Relaxed surfaces of PbPt3 (Pm-3m)

Miller indices refer to the conventional cell with roughly a = 4.1 Å. A slab's termination, or an adsorbate's site, needn't be the most stable one. Unless it was free, the lattice is the bulk crystal's, which may come from another functional.

A (111) slab (3 Pb and 9 Pt atoms), relaxed in RPBE:
12
Lattice="5.8816 0 0 2.9408 5.0936 0 0 0 19.2223" pbc="T T F"
Pb 0 0 6.852
Pt 2.941 0.017 7.323
Pt 1.485 2.538 7.323
Pt 4.397 2.538 7.323
Pt 1.47 0.849 9.611
Pt 4.411 0.849 9.611
Pt 2.941 3.396 9.611
Pb 5.882 3.396 9.611
Pt 5.882 1.681 11.899
Pt 4.397 4.253 11.899
Pt 7.367 4.253 11.899
Pb 2.941 1.698 12.37

A (111) slab with H added as an adsorbate (1 H, 3 Pb and 9 Pt atoms), relaxed in RPBE with the first 8 atoms held:
13
Lattice="5.8816 0 0 2.9408 5.0936 0 0 0 19.2223" pbc="T T F"
Pb 0 0 5.602
Pt 2.941 0.017 6.073
Pt 1.485 2.538 6.073
Pt 4.397 2.538 6.073
Pt 1.47 0.849 8.361
Pt 4.411 0.849 8.361
Pt 2.941 3.396 8.361
Pb 5.882 3.396 8.361
Pt 5.885 1.67 10.713
Pt 4.389 4.262 10.713
Pt 7.381 4.262 10.714
Pb 2.945 1.7 11.027
H 5.886 3.398 11.516

A (111) slab with H added as an adsorbate (1 H, 3 Pb and 9 Pt atoms), relaxed in RPBE with the first 8 atoms held:
13
Lattice="5.8816 0 0 2.9408 5.0936 0 0 0 19.2223" pbc="T T F"
Pb 0 0 5.602
Pt 2.941 0.017 6.073
Pt 1.485 2.538 6.073
Pt 4.397 2.538 6.073
Pt 1.47 0.849 8.361
Pt 4.411 0.849 8.361
Pt 2.941 3.396 8.361
Pb 5.882 3.396 8.361
Pt 5.86 1.661 10.641
Pt 4.369 4.245 10.641
Pt 7.338 4.237 10.761
Pb 2.935 1.695 11.053
H 7.03 4.059 12.299
